Relaxed point defects in CsNa2AuS2 (Pnnm)

Each is one defect in a periodic cell, named by the atoms that it adds and removes. Nearby atoms may have rearranged, and its site needn't be the most stable one. Unless it was free, the lattice is the bulk crystal's, which may come from another functional.

In in place of one Na atom (Au8Cs8InNa15S16, charge +2), relaxed in r2SCAN+rVV10:
48
Lattice="7.0413 0 9.5941 -7.0413 0 9.5941 7.0413 -10.4846 0" pbc="T T T"
Cs 3.477 -5.266 2.421
Na 6.717 -7.514 2.487
Na 3.702 -1.997 4.73
Na 3.274 -8.321 4.819
S 5.612 -7.047 4.829
Au 0.005 -5.238 4.804
S 1.407 -3.409 4.826
Cs 0.008 -0.034 4.908
Cs 3.706 -4.988 6.902
Na 7.23 -3.101 7.147
S 4.983 -1.66 7.128
Au 10.541 -10.397 7.173
S 9.088 -8.612 7.197
Na 6.713 -7.388 7.244
Na 0.248 -3.218 7.284
S -2.098 -1.777 7.274
Au 3.624 -10.395 7.378
S 2.197 -8.575 7.432
Na 10.402 -8.428 9.594
In 2.726 -7.513 9.593
S -1.251 -7.177 9.59
S 5.205 -7.102 9.591
Au 0.527 -5.715 9.592
Au 6.613 -5.245 9.594
S 1.73 -3.77 9.595
S 8.265 -3.664 9.594
Na -3.48 -2.182 9.591
Na 3.939 -2.179 9.594
Cs 7.062 -0.108 9.593
Cs 0.052 -0.016 9.592
Au 3.622 -10.39 11.808
S 2.194 -8.57 11.758
Na 6.712 -7.392 11.942
Na 0.248 -3.218 11.903
S -2.099 -1.772 11.908
Au 10.541 -10.396 12.014
S 9.088 -8.611 11.991
Na 7.23 -3.102 12.041
S 4.984 -1.658 12.058
Cs 3.706 -4.986 12.287
Cs 0.007 -0.035 14.28
Na 3.275 -8.321 14.37
S 5.613 -7.047 14.357
Au 0.003 -5.238 14.382
S 1.404 -3.408 14.361
Na 3.698 -1.998 14.453
Na 6.723 -7.516 16.696
Cs 3.48 -5.266 16.764

In in place of one Na atom (Au8Cs8InNa15S16, charge -2), relaxed in r2SCAN+rVV10:
48
Lattice="7.0413 0 9.5941 -7.0413 0 9.5941 7.0413 -10.4846 0" pbc="T T T"
Na 6.738 -7.409 2.413
Cs 3.561 -5.166 2.379
Na 0.314 -3.058 2.369
Na 3.327 -8.512 4.696
S 5.534 -7.028 4.832
Au 7.023 -5.269 4.777
S 1.472 -3.513 4.792
Na 3.741 -2.086 4.841
Cs -0.092 -0.048 4.9
S 1.935 -8.834 6.936
Au -3.552 -0.065 7.125
S 9.106 -8.767 7.219
Na -0.242 -7.372 7.227
Na 6.915 -7.266 7.185
Na 0.25 -3.147 7.186
S -2.057 -1.853 7.157
S 5.013 -1.838 7.231
Au 3.547 -0.051 7.222
Cs 3.479 -5.406 7.307
Cs 0.072 -10.464 9.574
Cs 6.921 -10.454 9.584
In 3.3 -8.556 9.575
Na 10.275 -8.347 9.589
S -1.503 -7.008 9.613
S 5.793 -6.869 9.6
Au -0.002 -5.253 9.604
Au 7.336 -5.163 9.575
S 1.445 -3.452 9.584
S 8.67 -3.269 9.59
Na 3.748 -2.122 9.6
Na -3.21 -1.803 9.604
S 9.07 -8.764 11.937
Cs 3.41 -5.44 11.893
Na 6.858 -7.297 12.027
Na 0.259 -3.123 11.978
S 4.992 -1.824 11.969
Au 3.517 -0.047 11.963
S -2.034 -1.818 12.055
Au -3.577 -0.073 12.061
S 1.876 -8.87 12.234
Cs -0.052 -0.047 14.331
Na 3.323 -8.519 14.445
S 5.546 -7.04 14.404
Au 7.014 -5.262 14.413
S 1.477 -3.52 14.361
Na 3.723 -2.067 14.362
Cs 3.566 -5.17 16.805
Na 0.33 -3.098 16.796

In in place of one Na atom (Au8Cs8InNa15S16, charge -1, atomic moments summing to 0.3 μB), relaxed in r2SCAN+rVV10:
48
Lattice="7.0413 0 9.5941 -7.0413 0 9.5941 7.0413 -10.4846 0" pbc="T T T"
Na 6.727 -7.416 2.42
Cs 3.541 -5.18 2.388
Na 0.313 -3.064 2.396
Na 3.278 -8.448 4.749
S 5.53 -7.027 4.829
Au 7.015 -5.267 4.794
S 1.468 -3.515 4.813
Na 3.753 -2.132 4.86
Cs -0.051 -0.035 4.872
S 1.946 -8.8 7.049
S -2.057 -1.829 7.141
Au -3.568 -0.071 7.105
S 9.097 -8.75 7.232
Na -0.3 -7.397 7.2
Na 6.872 -7.296 7.188
Na 0.25 -3.141 7.195
S 5.004 -1.808 7.233
Au 3.538 -0.03 7.231
Cs 3.449 -5.395 7.306
Cs 0.04 -10.466 9.599
Cs 6.983 -10.481 9.6
In 3.443 -8.677 9.6
Na 10.28 -8.34 9.605
S -1.488 -7.013 9.607
S 5.772 -6.857 9.601
Au -0.019 -5.238 9.606
Au 7.281 -5.123 9.595
S 1.433 -3.447 9.599
S 8.644 -3.255 9.602
Na 3.772 -2.163 9.603
Na -3.181 -1.883 9.608
Cs 3.428 -5.413 11.904
S 9.083 -8.75 11.97
Na 6.848 -7.313 12.019
Na 0.262 -3.122 12.004
S 4.996 -1.805 11.976
Au 3.524 -0.031 11.978
S -2.042 -1.816 12.073
Au -3.572 -0.076 12.105
S 1.921 -8.827 12.171
S 5.537 -7.03 14.386
Au 7.013 -5.262 14.41
S 1.468 -3.52 14.387
Na 3.747 -2.132 14.352
Cs -0.035 -0.033 14.361
Na 3.285 -8.455 14.451
Cs 3.542 -5.182 16.821
Na 0.318 -3.065 16.805

In in place of one Na atom (Au8Cs8InNa15S16, charge +1, atomic moments summing to 0.6 μB), relaxed in r2SCAN+rVV10:
48
Lattice="7.0413 0 9.5941 -7.0413 0 9.5941 7.0413 -10.4846 0" pbc="T T T"
Cs 3.515 -5.271 2.398
Na 6.769 -7.447 2.453
Na 3.243 -8.313 4.842
S 5.598 -7.049 4.818
Au 7.042 -5.25 4.801
S 1.429 -3.441 4.809
Na 3.712 -2.031 4.757
Cs 0.009 -0.03 4.875
Cs 3.667 -5 7.014
S 4.999 -1.676 7.141
Au 10.559 -10.404 7.17
S 9.093 -8.63 7.189
Na 6.713 -7.398 7.242
Na 0.235 -3.197 7.249
Na 7.258 -3.109 7.163
S -2.093 -1.832 7.235
Au 3.583 -10.479 7.301
S 2.169 -8.667 7.392
Na 10.395 -8.383 9.593
In 2.634 -7.402 9.589
S -1.302 -7.078 9.591
S 5.298 -7.136 9.593
Au 0.419 -5.502 9.593
Au 6.709 -5.28 9.594
S 8.322 -3.637 9.594
S 1.589 -3.494 9.595
Na -3.424 -2.186 9.59
Na 3.868 -2.094 9.593
Cs 7.057 -0.071 9.592
Cs 0 -0.032 9.59
S 2.167 -8.657 11.793
Au 3.58 -10.472 11.883
Na 6.713 -7.402 11.944
Na 0.233 -3.197 11.938
S -2.095 -1.825 11.945
Au 10.558 -10.403 12.016
S 9.092 -8.63 11.995
Na 7.255 -3.11 12.023
S 4.999 -1.675 12.043
Cs 3.664 -4.999 12.174
Na 3.245 -8.315 14.343
Cs 0.007 -0.027 14.312
S 5.6 -7.049 14.368
Au 7.046 -5.251 14.384
S 1.425 -3.439 14.377
Na 3.708 -2.029 14.426
Na 6.778 -7.447 16.732
Cs 3.516 -5.271 16.786

In in place of one Na atom (Au20Cs20InNa39S40), relaxed in r2SCAN+rVV10:
120
Lattice="7.0413 10.4846 -9.5941 7.0413 -10.4846 -9.5941 -7.0413 0 -14.3911" pbc="T T T"
Na 3.797 -2.144 -28.77
Cs 7.074 -0.002 -28.801
S 4.987 -1.768 -26.382
Au 3.524 0.008 -26.379
S 2.066 1.79 -26.382
Na 6.791 3.125 -26.379
Cs 3.517 5.258 -26.381
Cs 3.503 -5.268 -26.33
Cs -0.004 -10.463 -23.97
S 1.443 -3.432 -23.989
Na 3.772 -2.115 -23.99
Cs 0.006 0.012 -23.986
Cs 7.022 0.013 -23.993
Na 3.27 2.136 -23.984
S 5.583 3.461 -23.973
Au 0.024 5.286 -23.974
S 1.488 7.068 -23.977
S 2.101 -8.66 -21.652
Na -0.246 -7.349 -21.595
Cs 3.512 -5.268 -21.65
Na 0.252 -3.105 -21.588
Na 7.305 -3.078 -21.573
S 4.98 -1.776 -21.596
Au 3.519 0.005 -21.592
Au 10.582 0.016 -21.57
S 2.065 1.792 -21.584
S 9.108 1.784 -21.585
Na -0.242 3.136 -21.567
Na 6.804 3.132 -21.575
Cs 3.517 5.258 -21.578
Na 0.271 7.386 -21.58
Na 3.279 -8.362 -19.207
S -1.449 -7.026 -19.19
S 5.579 -7.01 -19.213
Au 0.02 -5.254 -19.203
Au 7.039 -5.229 -19.2
S 1.478 -3.472 -19.208
S 8.507 -3.455 -19.18
Na -3.279 -2.131 -19.248
Na 3.787 -2.136 -19.199
Na 10.817 -2.114 -19.178
Cs -0.015 0.007 -19.195
Cs 7.036 0.003 -19.191
Na 3.276 2.127 -19.186
Na 10.311 2.132 -19.18
S -1.474 3.465 -19.167
S 5.587 3.467 -19.18
Au -0.023 5.25 -19.168
Au 7.057 5.239 -19.177
S 1.447 7.019 -19.177
Na 3.744 8.359 -19.118
S -2.087 -1.828 -16.863
Au -3.549 -0.049 -16.916
Au 3.531 -10.465 -16.786
S 2.062 -8.694 -16.81
Na 6.792 -7.363 -16.808
Cs 3.535 -5.253 -16.811
Na 0.251 -3.145 -16.821
Na 7.291 -3.122 -16.783
S 4.983 -1.773 -16.795
S 12.036 -1.775 -16.78
Au 3.528 0.012 -16.793
Au 10.575 0.005 -16.783
S 2.066 1.794 -16.787
S 9.112 1.783 -16.782
Na -0.238 3.143 -16.782
Na 6.795 3.107 -16.787
Cs 3.546 5.266 -16.784
Na 0.243 7.384 -16.79
S 5.007 8.736 -16.753
S -4.935 1.833 -16.716
Na 3.265 -8.355 -14.398
S 5.592 -7.027 -14.399
Au -0.005 -5.24 -14.388
Au 7.058 -5.25 -14.395
S 1.453 -3.458 -14.397
S 8.514 -3.465 -14.39
Na -3.231 -2.051 -14.384
Na 3.797 -2.149 -14.391
Cs 0.097 -0.092 -14.388
Cs 7.056 0 -14.384
In -3.322 1.52 -14.388
Na 3.279 2.129 -14.386
Na 10.321 2.141 -14.382
S -1.471 3.52 -14.393
S 5.589 3.46 -14.386
Au 7.041 5.245 -14.398
Au -0.058 5.355 -14.39
S 8.495 7.027 -14.394
S 1.46 7.085 -14.389
Na 3.793 8.397 -14.37
Na 6.79 -7.368 -11.996
Cs 3.538 -5.247 -11.986
Na 0.25 -3.146 -11.972
Na 7.302 -3.102 -12
S 4.986 -1.771 -11.996
Au 3.534 0.016 -11.986
S 2.076 1.802 -11.982
Na -0.229 3.141 -12.006
Na 6.802 3.133 -11.985
Cs 3.565 5.284 -11.982
Na 7.319 7.39 -11.985
S 5.009 8.726 -11.973
S -2.088 -1.835 -11.906
Au -3.551 -0.056 -11.862
S 5.585 -7.013 -9.597
Au 7.024 -5.215 -9.597
S 1.479 -3.467 -9.582
Na 3.781 -2.114 -9.602
Cs -0.005 0 -9.583
Na 3.289 2.161 -9.587
S 5.608 3.503 -9.581
Cs 3.532 -5.242 -7.185
Na 0.248 -3.118 -7.197
S 4.991 -1.76 -7.223
Au 3.53 0.021 -7.205
S 2.079 1.809 -7.182
Cs 3.544 5.26 -7.178
Cs 0.066 -0.003 -4.765
Na 3.281 2.11 -4.772

In in place of one Na atom (Au8Cs8InNa15S16, charge +2), relaxed in HSE06:
48
Lattice="7.0413 0 9.5941 -7.0413 0 9.5941 7.0413 -10.4846 0" pbc="T T T"
Cs 3.476 -5.271 2.418
Na 6.682 -7.563 2.485
Na 3.735 -2.033 4.731
Na 3.246 -8.275 4.821
S 5.611 -7.044 4.825
Au 0.01 -5.243 4.807
S 1.419 -3.423 4.829
Cs -0.011 -0.058 4.912
Cs 3.696 -4.961 6.885
Na 7.267 -3.068 7.144
S 4.993 -1.654 7.13
Au 10.541 -10.394 7.175
S 9.086 -8.608 7.197
Na 6.681 -7.431 7.242
Na 0.283 -3.167 7.284
S -2.095 -1.763 7.276
Au 3.618 -10.386 7.39
S 2.191 -8.563 7.444
Na 10.375 -8.379 9.595
In 2.736 -7.532 9.596
S -1.243 -7.188 9.589
S 5.185 -7.081 9.59
Au 0.513 -5.709 9.592
Au 6.61 -5.244 9.594
S 1.745 -3.791 9.596
S 8.269 -3.671 9.596
Na -3.453 -2.222 9.591
Na 3.969 -2.216 9.592
Cs 7.044 -0.109 9.594
Cs 0.047 -0.029 9.592
S 2.191 -8.558 11.747
Au 3.615 -10.382 11.798
Na 6.679 -7.433 11.94
Na 0.281 -3.166 11.905
S -2.095 -1.758 11.905
Au 10.541 -10.393 12.012
S 9.085 -8.607 11.993
Na 7.267 -3.067 12.047
S 4.994 -1.652 12.053
Cs 3.696 -4.963 12.302
Cs -0.011 -0.06 14.274
Na 3.247 -8.274 14.369
S 5.612 -7.043 14.358
Au 0.008 -5.243 14.378
S 1.416 -3.421 14.361
Na 3.733 -2.032 14.451
Na 6.686 -7.562 16.695
Cs 3.479 -5.273 16.767

In in place of one Na atom (Au8Cs8InNa15S16, charge +1, atomic moments summing to 0.6 μB), relaxed in HSE06:
48
Lattice="7.0413 0 9.5941 -7.0413 0 9.5941 7.0413 -10.4846 0" pbc="T T T"
Na 6.733 -7.485 2.444
Cs 3.521 -5.275 2.393
Na 3.22 -8.267 4.846
S 5.6 -7.044 4.814
Au 7.048 -5.255 4.8
S 1.437 -3.45 4.811
Na 3.745 -2.063 4.759
Cs -0.005 -0.042 4.88
Cs 3.655 -4.986 7.028
S 5.008 -1.664 7.144
Au 10.559 -10.401 7.171
S 9.09 -8.634 7.184
Na 6.681 -7.452 7.238
Na 7.293 -3.073 7.167
S -2.092 -1.817 7.236
Au 3.578 -10.471 7.309
Na 0.267 -3.148 7.251
S 2.167 -8.657 7.411
Na 10.361 -8.339 9.593
In 2.657 -7.404 9.592
S -1.309 -7.075 9.59
S 5.288 -7.134 9.59
Au 0.389 -5.482 9.593
Au 6.711 -5.296 9.593
S 8.324 -3.658 9.595
S 1.597 -3.503 9.597
Na -3.4 -2.232 9.59
Na 3.893 -2.127 9.592
Cs 0.002 -0.05 9.591
Cs 7.046 -0.067 9.593
S 2.165 -8.65 11.776
Au 3.576 -10.465 11.873
Na 6.68 -7.453 11.944
Na 0.263 -3.146 11.939
S -2.094 -1.812 11.943
Au 10.558 -10.401 12.014
S 9.088 -8.634 12.002
Na 7.292 -3.074 12.023
S 5.009 -1.663 12.039
Cs 3.654 -4.987 12.161
Na 3.222 -8.267 14.34
Cs -0.006 -0.041 14.306
S 5.602 -7.044 14.368
Au 7.052 -5.256 14.385
S 1.432 -3.448 14.378
Na 3.741 -2.062 14.422
Na 6.738 -7.485 16.738
Cs 3.522 -5.276 16.791

In in place of one Na atom (Au8Cs8InNa15S16), relaxed in HSE06:
48
Lattice="7.0413 0 9.5941 -7.0413 0 9.5941 7.0413 -10.4846 0" pbc="T T T"
Na 6.714 -7.415 2.413
Cs 3.508 -5.22 2.417
Na 0.303 -3.032 2.418
Cs 7.045 -10.481 4.796
Na 3.218 -8.322 4.817
S 5.552 -7.032 4.828
Au 7.026 -5.269 4.813
S 1.458 -3.496 4.813
Na 3.791 -2.202 4.872
S -2.084 -1.809 7.113
Au -3.573 -0.058 7.076
Au 10.567 -10.47 7.217
S 9.083 -8.711 7.207
Na 6.757 -7.401 7.222
Cs 3.454 -5.289 7.246
Na 0.262 -3.087 7.186
S 5.003 -1.746 7.225
S 2.063 -8.677 7.269
Cs -0.013 -10.456 9.601
In 3.728 -8.957 9.598
Na 10.264 -8.297 9.608
S -1.494 -6.984 9.605
S 5.576 -6.899 9.606
Au -0.039 -5.207 9.604
Au 7.038 -5.107 9.607
S 1.427 -3.435 9.607
S 8.546 -3.369 9.606
Na 3.824 -2.214 9.598
Na -3.167 -2.095 9.601
Cs 0.099 -0.087 9.609
S 2.07 -8.669 11.945
Au 10.565 -10.467 11.988
S 9.082 -8.708 12.01
Na 6.758 -7.397 11.991
Cs 3.453 -5.295 11.957
Na 0.259 -3.094 12.027
S 5.002 -1.742 11.968
S -2.076 -1.793 12.082
Au -3.561 -0.043 12.133
Na 3.796 -2.219 14.319
Na 3.218 -8.311 14.402
S 5.556 -7.024 14.383
Au 7.022 -5.255 14.396
S 1.459 -3.508 14.398
Cs 0.01 -0.004 14.413
Na 6.717 -7.409 16.796
Cs 3.507 -5.223 16.798
Na 0.304 -3.036 16.792

In in place of one Na atom (Au8Cs8InNa15S16, charge -1, atomic moments summing to 0.3 μB), relaxed in HSE06:
48
Lattice="7.0413 0 9.5941 -7.0413 0 9.5941 7.0413 -10.4846 0" pbc="T T T"
Na 6.702 -7.457 2.421
Cs 3.546 -5.17 2.388
Na 0.345 -3.01 2.399
Na 3.252 -8.405 4.745
S 5.525 -7.015 4.826
Au 7.016 -5.266 4.797
S 1.47 -3.521 4.814
Na 3.782 -2.181 4.857
Cs -0.05 -0.032 4.869
S 1.929 -8.833 7.02
S -2.056 -1.828 7.135
Au -3.571 -0.079 7.1
S 9.093 -8.763 7.238
Na 6.837 -7.346 7.185
Na 0.281 -3.092 7.195
S 5.006 -1.805 7.231
Au 3.54 -0.032 7.234
Cs 3.455 -5.411 7.313
Cs 0.04 -10.473 9.602
Cs 6.971 -10.463 9.601
In 3.39 -8.607 9.598
Na 10.248 -8.292 9.607
S -1.491 -7.006 9.606
S 5.794 -6.846 9.6
Au -0.015 -5.239 9.606
Au 7.286 -5.115 9.599
S 1.433 -3.447 9.602
S 8.649 -3.261 9.605
Na 3.806 -2.212 9.603
Na -3.159 -1.906 9.608
Cs 3.436 -5.425 11.897
S 9.08 -8.764 11.969
Na 6.818 -7.361 12.018
Na 0.294 -3.078 12.01
S 4.998 -1.8 11.975
Au 3.526 -0.034 11.975
S -2.039 -1.817 12.075
Au -3.573 -0.083 12.112
S 1.909 -8.853 12.199
Na 3.776 -2.179 14.349
S 5.532 -7.019 14.385
Au 7.014 -5.261 14.406
S 1.471 -3.527 14.392
Cs -0.036 -0.029 14.356
Na 3.257 -8.409 14.457
Na 6.716 -7.442 16.792
Cs 3.543 -5.172 16.82
Na 0.352 -3.016 16.807

In in place of one Na atom (Au8Cs8InNa15S16, charge -2), relaxed in HSE06:
48
Lattice="7.0413 0 9.5941 -7.0413 0 9.5941 7.0413 -10.4846 0" pbc="T T T"
Na 6.747 -7.44 2.397
Cs 3.576 -5.138 2.374
Na 0.365 -2.987 2.379
Na 3.296 -8.479 4.687
S 5.529 -7.016 4.811
Au 7.02 -5.267 4.783
S 1.482 -3.524 4.793
Na 3.765 -2.116 4.833
Cs -0.093 -0.048 4.905
S 1.895 -8.897 6.87
S -2.044 -1.858 7.142
Au -3.558 -0.082 7.122
S 9.094 -8.787 7.233
Na -0.255 -7.409 7.239
Na 6.858 -7.335 7.177
Na 0.298 -3.095 7.192
S 5.02 -1.824 7.224
Au 3.549 -0.053 7.232
Cs 3.472 -5.429 7.321
Cs 0.106 -10.462 9.579
Cs 6.872 -10.431 9.592
In 3.193 -8.499 9.555
Na 10.234 -8.298 9.589
S -1.525 -6.983 9.613
S 5.821 -6.882 9.602
Au 0.017 -5.263 9.608
Au 7.302 -5.14 9.592
S 1.459 -3.462 9.592
S 8.67 -3.288 9.589
Na 3.802 -2.185 9.597
Na -3.206 -1.788 9.597
S 9.067 -8.786 11.931
Cs 3.424 -5.453 11.878
Na 6.819 -7.365 12.034
Na 0.3 -3.073 11.982
S 5.005 -1.815 11.968
Au 3.519 -0.056 11.955
S -2.033 -1.832 12.054
Au -3.571 -0.083 12.072
S 1.876 -8.906 12.294
Cs -0.067 -0.054 14.304
S 5.541 -7.021 14.415
Au 7.015 -5.256 14.403
S 1.48 -3.533 14.372
Na 3.752 -2.109 14.363
Na 3.301 -8.476 14.469
Cs 3.586 -5.14 16.812
Na 0.379 -3.005 16.793
